Relaxed surfaces of HgZn2Se3 (Cc)

Miller indices refer to the conventional cell with roughly a = 7.2 Å, b = 12.6 Å, c = 7.2 Å, beta = 109.2°. A slab's termination, or an adsorbate's site, needn't be the most stable one. Unless it was free, the lattice is the bulk crystal's, which may come from another functional.

A (010) slab with C added as an adsorbate (1 C, 4 Hg, 12 Se and 8 Zn atoms), relaxed in RPBE with the first 16 atoms held:
25
Lattice="7.3045 0 0 -2.4028 6.9114 0 0 0 24.7752" pbc="T T F"
Se 6.069 0.715 5.702
Se 1.402 4.409 5.775
Hg -0.905 3.253 6.339
Zn 1.506 6.757 6.418
Zn 7.229 0.046 7.801
Se 2.296 0.986 7.848
Zn 2.399 3.551 7.887
Se 4.77 4.442 8.136
Se 6.123 1.011 9.897
Se 1.181 4.224 10.049
Hg 3.58 0.042 10.119
Zn 6.044 3.518 10.137
Zn 2.392 3.518 12.138
Hg 7.232 0.042 12.156
Se 4.833 4.224 12.226
Se 2.471 1.011 12.378
Se 1.023 4.462 14.097
Zn 3.754 0.069 14.444
Se 6.094 1.044 14.473
Zn 5.783 3.571 14.492
Zn -1.782 6.735 15.739
C 5.041 4.82 15.888
Hg 2.167 3.073 15.98
Se 2.679 0.648 16.639
Se 3.9 4.745 17.299

A (010) slab with C added as an adsorbate (1 C, 4 Hg, 12 Se and 8 Zn atoms), relaxed in RPBE with the first 16 atoms held:
25
Lattice="7.3045 0 0 -2.4028 6.9114 0 0 0 24.7752" pbc="T T F"
Se 6.069 0.715 5.702
Se 1.402 4.409 5.775
Hg -0.905 3.253 6.339
Zn 1.506 6.757 6.418
Zn 7.229 0.046 7.801
Se 2.296 0.986 7.848
Zn 2.399 3.551 7.887
Se 4.77 4.442 8.136
Se 6.123 1.011 9.897
Se 1.181 4.224 10.049
Hg 3.58 0.042 10.119
Zn 6.044 3.518 10.137
Zn 2.392 3.518 12.138
Hg 7.232 0.042 12.156
Se 4.833 4.224 12.226
Se 2.471 1.011 12.378
Zn 1.597 6.673 13.872
Se 1.223 4.328 14.217
Zn -1.225 3.669 14.36
Se 6.018 1.005 14.469
Zn -2.12 6.84 16.162
Se 5.113 4.409 16.499
Hg 2.924 2.791 16.574
C 1.366 1.315 17.175
Se 0.81 1.475 18.856

A (010) slab with C added as an adsorbate (1 C, 4 Hg, 12 Se and 8 Zn atoms), relaxed in RPBE with the first 16 atoms held:
25
Lattice="7.3045 0 0 -2.4028 6.9114 0 0 0 24.7752" pbc="T T F"
Se 6.069 0.715 5.702
Se 1.402 4.409 5.775
Hg -0.905 3.253 6.339
Zn 1.506 6.757 6.418
Zn 7.229 0.046 7.801
Se 2.296 0.986 7.848
Zn 2.399 3.551 7.887
Se 4.77 4.442 8.136
Se 6.123 1.011 9.897
Se 1.181 4.224 10.049
Hg 3.58 0.042 10.119
Zn 6.044 3.518 10.137
Zn 2.392 3.518 12.138
Hg 7.232 0.042 12.156
Se 4.833 4.224 12.226
Se 2.471 1.011 12.378
Zn -0.84 3.237 13.833
Se 1.249 4.371 14.224
Zn 1.079 6.891 14.446
Se 5.956 0.918 14.474
Zn -2.236 6.707 16.192
Se 2.44 0.65 16.576
Hg 3.232 3.257 16.621
C 4.098 5.23 17.197
Se 3.718 5.745 18.856

A (010) slab with C added as an adsorbate (1 C, 4 Hg, 12 Se and 8 Zn atoms), relaxed in RPBE with the first 16 atoms held:
25
Lattice="7.3045 0 0 -2.4028 6.9114 0 0 0 24.7752" pbc="T T F"
Se 6.069 0.715 5.702
Se 1.402 4.409 5.775
Hg -0.905 3.253 6.339
Zn 1.506 6.757 6.418
Zn 7.229 0.046 7.801
Se 2.296 0.986 7.848
Zn 2.399 3.551 7.887
Se 4.77 4.442 8.136
Se 6.123 1.011 9.897
Se 1.181 4.224 10.049
Hg 3.58 0.042 10.119
Zn 6.044 3.518 10.137
Zn 2.392 3.518 12.138
Hg 7.232 0.042 12.156
Se 4.833 4.224 12.226
Se 2.471 1.011 12.378
C 3.421 0.706 14.114
Se 5.413 0.859 14.14
Se 0.888 3.814 14.255
Zn 5.765 3.357 14.437
Zn 0.357 6.007 15.098
Hg 2.599 2.261 15.837
Zn 4.336 6.311 15.757
Se 4.511 3.988 16.453
Se 1.453 0.106 16.932

A (010) slab with C added as an adsorbate (1 C, 4 Hg, 12 Se and 8 Zn atoms, net moment 1.8 μB), relaxed in RPBE with the first 16 atoms held:
25
Lattice="7.3045 0 0 -2.4028 6.9114 0 0 0 24.7752" pbc="T T F"
Se 6.069 0.715 5.702
Se 1.402 4.409 5.775
Hg -0.905 3.253 6.339
Zn 1.506 6.757 6.418
Zn 7.229 0.046 7.801
Se 2.296 0.986 7.848
Zn 2.399 3.551 7.887
Se 4.77 4.442 8.136
Se 6.123 1.011 9.897
Se 1.181 4.224 10.049
Hg 3.58 0.042 10.119
Zn 6.044 3.518 10.137
Zn 2.392 3.518 12.138
Hg 7.232 0.042 12.156
Se 4.833 4.224 12.226
Se 2.471 1.011 12.378
Se 1.038 4.487 14.111
Zn 6.004 3.461 14.325
Se 5.959 0.949 14.436
Zn 3.54 0.105 14.498
Hg 2.446 3.09 15.786
Zn 0.13 0.151 16.213
Se 2.465 0.649 16.67
Se 5.005 3.72 16.747
C 4.674 5.439 17.221

A (010) slab (4 Hg, 12 Se and 8 Zn atoms), relaxed in RPBE with the first 16 atoms held:
24
Lattice="7.3045 0 0 -2.4028 6.9114 0 0 0 24.7752" pbc="T T F"
Se 6.069 0.715 5.702
Se 1.402 4.409 5.775
Hg -0.905 3.253 6.339
Zn 1.506 6.757 6.418
Zn 7.229 0.046 7.801
Se 2.296 0.986 7.848
Zn 2.399 3.551 7.887
Se 4.77 4.442 8.136
Se 6.123 1.011 9.897
Se 1.181 4.224 10.049
Hg 3.58 0.042 10.119
Zn 6.044 3.518 10.137
Zn 2.392 3.518 12.138
Hg 7.232 0.042 12.156
Se 4.833 4.224 12.226
Se 2.471 1.011 12.378
Se 1.126 4.442 14.144
Se 5.946 0.991 14.425
Zn 6.058 3.556 14.387
Zn 3.577 0.045 14.473
Hg 2.766 3.256 15.943
Zn -2.148 6.766 15.853
Se 5.066 4.42 16.501
Se 2.416 0.72 16.573
